Relaxed structures: Cs2AgAs

One point defect at a time was put into Cs2AgAs: Ag vacancy; Cs-on-Ag antisite; Cu interstitial. The perfect cell has 32 atoms. Its lattice was held, and the atoms relaxed.

Cs2AgAs (Cmcm), relaxed in PBEsol:
{"group": "Cmcm", "cell": {"a": 10.999, "b": 8.065, "c": 6.318}, "sites": [["Ag", "4a", 0, 0, 0], ["As", "4c", 0, 0.2429, 0.75], ["Cs", "8g", 0.1702, 0.3534, 0.25]]}

Cs2AgAs (Cmcm), relaxed in r2SCAN+D4:
{"group": "Cmcm", "cell": {"a": 11.125, "b": 8.158, "c": 6.42}, "sites": [["Ag", "4a", 0, 0, 0], ["As", "4c", 0, 0.241, 0.75], ["Cs", "8g", 0.1702, 0.3539, 0.25]]}

A neutral Ag vacancy in Cs2AgAs (Cmcm), 32-atom cell, spin-polarized, relaxed in r2SCAN:
{"group": "P2/m", "cell": {"a": 10.432, "b": 11.177, "c": 10.432, "beta": 103.38}, "sites": [["Ag", "1e", 0.5, 0.5, 0], ["Ag", "1f", 0, 0.5, 0.5], ["Ag", "1g", 0.5, 0, 0.5], ["Ag", "2m", 0.2597, 0, 0.2627], ["Ag", "2n", 0.2488, 0.5, 0.7494], ["As", "2m", 0.0161, 0, 0.2483], ["As", "2m", 0.4985, 0, 0.7444], ["As", "2n", 0.2446, 0.5, 0.5048], ["As", "2n", 0.255, 0.5, 0.994], ["Cs", "4o", 0.0541, 0.3304, 0.2005], ["Cs", "4o", 0.1964, 0.1704, 0.5561], ["Cs", "4o", 0.2917, 0.167, 0.9531], ["Cs", "4o", 0.4509, 0.3297, 0.3017]]}

A neutral Ag vacancy in Cs2AgAs (Cmcm), 32-atom cell, spin-polarized, relaxed in PBEsol:
{"group": "P2/m", "cell": {"a": 10.245, "b": 10.999, "c": 10.245, "beta": 103.85}, "sites": [["Ag", "1e", 0.5, 0.5, 0], ["Ag", "1f", 0, 0.5, 0.5], ["Ag", "1g", 0.5, 0, 0.5], ["Ag", "2m", 0.2583, 0, 0.2676], ["Ag", "2n", 0.249, 0.5, 0.7495], ["As", "2m", 0.0134, 0, 0.2548], ["As", "2m", 0.4995, 0, 0.7468], ["As", "2n", 0.2463, 0.5, 0.5029], ["As", "2n", 0.2532, 0.5, 0.9957], ["Cs", "4o", 0.0544, 0.3294, 0.2017], ["Cs", "4o", 0.1973, 0.171, 0.5589], ["Cs", "4o", 0.2907, 0.1669, 0.9539], ["Cs", "4o", 0.4508, 0.3293, 0.3022]]}

A neutral Ag vacancy in Cs2AgAs (Cmcm), 32-atom cell, spin-polarized, relaxed in r2SCAN+D4:
{"group": "P2/m", "cell": {"a": 10.381, "b": 11.125, "c": 10.381, "beta": 103.6}, "sites": [["Ag", "1e", 0.5, 0.5, 0], ["Ag", "1f", 0, 0.5, 0.5], ["Ag", "1g", 0.5, 0, 0.5], ["Ag", "2m", 0.2593, 0, 0.2624], ["Ag", "2n", 0.2489, 0.5, 0.7493], ["As", "2m", 0.0148, 0, 0.2476], ["As", "2m", 0.498, 0, 0.7451], ["As", "2n", 0.2454, 0.5, 0.5038], ["As", "2n", 0.2542, 0.5, 0.9947], ["Cs", "4o", 0.0543, 0.33, 0.1999], ["Cs", "4o", 0.1961, 0.1708, 0.5564], ["Cs", "4o", 0.2922, 0.1673, 0.9529], ["Cs", "4o", 0.4504, 0.3294, 0.302]]}

A neutral Cs-on-Ag antisite in Cs2AgAs (Cmcm), 32-atom cell, relaxed in r2SCAN:
32
Lattice="0 8.1855 6.4666 0 -8.1855 6.4666 11.1774 0 0" pbc="T T T"
Cs 9.923 0.077 0.097
Cs 3.61 -1.243 1.62
As 5.642 2.047 1.691
As 0.214 -2.262 1.825
Cs 7.26 -1.488 1.836
Ag 5.652 4.089 3.235
Ag 5.489 -4.097 3.253
Ag 0.13 -0.152 3.264
As 0.001 1.895 4.738
Cs 9.436 -2.882 4.823
Cs 3.698 1.157 4.845
Cs 1.989 -2.895 4.925
Cs 7.519 1.128 4.857
Cs 9.265 5.019 4.933
Cs 1.933 5.298 4.863
As 5.639 -2.216 4.961
Ag 5.601 4.119 6.329
Ag 0.02 0.007 6.461
Ag 5.593 -4.126 6.61
As 5.64 2.225 7.995
Cs 1.989 2.876 8.017
Cs 1.902 -5.288 8.079
Cs 9.182 -4.897 8.091
Cs 3.703 -1.154 8.095
Cs 7.521 -1.105 8.081
Cs 9.438 2.873 8.119
As 0.014 -1.869 8.191
Ag 0.099 0.136 9.723
Cs 7.273 1.455 11.109
As 0.211 2.261 11.112
As 5.67 -2.059 11.244
Cs 3.611 1.232 11.332

A neutral Cs-on-Ag antisite in Cs2AgAs (Cmcm), 32-atom cell, relaxed in PBEsol:
32
Lattice="0 8.0651 6.3183 0 -8.0651 6.3183 10.9991 0 0" pbc="T T T"
Cs 9.824 0.041 0.052
Cs 3.557 -1.226 1.592
As 5.546 2.006 1.645
As 0.217 -2.255 1.807
Cs 7.16 -1.422 1.777
Ag 5.424 -4.033 3.173
Ag 0.121 -0.147 3.209
Ag 5.551 4.033 3.165
As 10.997 1.899 4.642
Cs 9.272 -2.841 4.717
Cs 3.634 1.146 4.739
Cs 1.962 -2.848 4.823
As 5.551 -2.139 4.833
Cs 7.398 1.113 4.75
Cs 9.079 4.927 4.808
Cs 1.889 5.22 4.754
Ag 5.506 4.055 6.209
Ag 0.018 0.006 6.324
Ag 5.503 -4.054 6.44
As 5.552 2.146 7.824
Cs 1.963 2.846 7.828
Cs 1.876 -5.209 7.899
Cs 9.04 -4.865 7.883
Cs 3.635 -1.14 7.912
Cs 7.398 -1.099 7.899
Cs 9.273 2.844 7.936
As 0.003 -1.882 8.007
Ag 0.106 0.146 9.465
As 0.217 2.262 10.842
Cs 7.166 1.41 10.875
As 5.558 -2.008 11.003
Cs 3.557 1.225 11.064

A neutral Cs-on-Ag antisite in Cs2AgAs (Cmcm), 32-atom cell, relaxed in r2SCAN+D4:
32
Lattice="0 8.1579 6.4202 0 -8.1579 6.4202 11.1246 0 0" pbc="T T T"
Cs 9.878 0.072 0.09
Cs 3.592 -1.232 1.608
As 5.619 2.029 1.677
As 0.211 -2.263 1.81
Cs 7.231 -1.481 1.82
Ag 5.458 -4.083 3.229
Ag 0.13 -0.152 3.243
Ag 5.625 4.075 3.212
As 0.002 1.901 4.704
Cs 9.381 -2.872 4.793
Cs 3.678 1.147 4.81
Cs 7.488 1.121 4.821
Cs 1.928 5.275 4.831
Cs 1.981 -2.881 4.894
As 5.609 -2.194 4.925
Cs 9.219 5.004 4.895
Ag 5.572 4.103 6.285
Ag 0.021 0.007 6.417
Ag 5.565 -4.11 6.561
As 5.609 2.201 7.938
Cs 1.901 -5.266 8.02
Cs 9.146 -4.89 8.03
Cs 3.683 -1.144 8.039
Cs 7.49 -1.1 8.024
Cs 1.981 2.866 7.957
As 0.015 -1.875 8.135
Cs 9.382 2.867 8.058
Ag 0.1 0.139 9.65
Cs 7.243 1.45 11.031
As 0.207 2.265 11.037
As 5.643 -2.04 11.166
Cs 3.592 1.222 11.252

A neutral Cu interstitial in Cs2AgAs (Cmcm), 32-atom cell, relaxed in r2SCAN:
{"group": "P2/m", "cell": {"a": 10.432, "b": 11.177, "c": 10.432, "beta": 103.38}, "sites": [["Ag", "1a", 0, 0, 0], ["Ag", "1e", 0.5, 0.5, 0], ["Ag", "1f", 0, 0.5, 0.5], ["Ag", "1g", 0.5, 0, 0.5], ["Ag", "2m", 0.2475, 0, 0.2511], ["Ag", "2n", 0.2725, 0.5, 0.757], ["As", "2m", 0.2451, 0, 0.007], ["As", "2m", 0.2545, 0, 0.4962], ["As", "2n", 0.0284, 0.5, 0.749], ["As", "2n", 0.4909, 0.5, 0.2678], ["Cs", "4o", 0.0618, 0.1669, 0.7032], ["Cs", "4o", 0.1968, 0.3306, 0.0541], ["Cs", "4o", 0.2676, 0.3199, 0.4427], ["Cs", "4o", 0.4543, 0.1733, 0.7978], ["Cu", "1h", 0.5, 0.5, 0.5]]}

A neutral Cu interstitial in Cs2AgAs (Cmcm), 32-atom cell, relaxed in PBEsol:
{"group": "P2/m", "cell": {"a": 10.245, "b": 10.999, "c": 10.245, "beta": 103.85}, "sites": [["Ag", "1a", 0, 0, 0], ["Ag", "1e", 0.5, 0.5, 0], ["Ag", "1f", 0, 0.5, 0.5], ["Ag", "1g", 0.5, 0, 0.5], ["Ag", "2m", 0.2474, 0, 0.2508], ["Ag", "2n", 0.2689, 0.5, 0.7561], ["As", "2m", 0.2468, 0, 0.0051], ["As", "2m", 0.2529, 0, 0.4978], ["As", "2n", 0.0233, 0.5, 0.7505], ["As", "2n", 0.4912, 0.5, 0.2642], ["Cs", "4o", 0.0616, 0.1675, 0.7026], ["Cs", "4o", 0.1964, 0.3303, 0.0533], ["Cs", "4o", 0.269, 0.3192, 0.4417], ["Cs", "4o", 0.454, 0.1733, 0.7984], ["Cu", "1h", 0.5, 0.5, 0.5]]}

A neutral Cu interstitial in Cs2AgAs (Cmcm), 32-atom cell, relaxed in r2SCAN+D4:
{"group": "P2/m", "cell": {"a": 10.381, "b": 11.125, "c": 10.381, "beta": 103.6}, "sites": [["Ag", "1a", 0, 0, 0], ["Ag", "1e", 0.5, 0.5, 0], ["Ag", "1f", 0, 0.5, 0.5], ["Ag", "1g", 0.5, 0, 0.5], ["Ag", "2m", 0.2475, 0, 0.2511], ["Ag", "2n", 0.2718, 0.5, 0.7571], ["As", "2m", 0.2459, 0, 0.0062], ["As", "2m", 0.2538, 0, 0.497], ["As", "2n", 0.0269, 0.5, 0.7498], ["As", "2n", 0.4905, 0.5, 0.2673], ["Cs", "4o", 0.0621, 0.1674, 0.7029], ["Cs", "4o", 0.1963, 0.3303, 0.0547], ["Cs", "4o", 0.268, 0.3195, 0.4426], ["Cs", "4o", 0.454, 0.1736, 0.7984], ["Cu", "1h", 0.5, 0.5, 0.5]]}
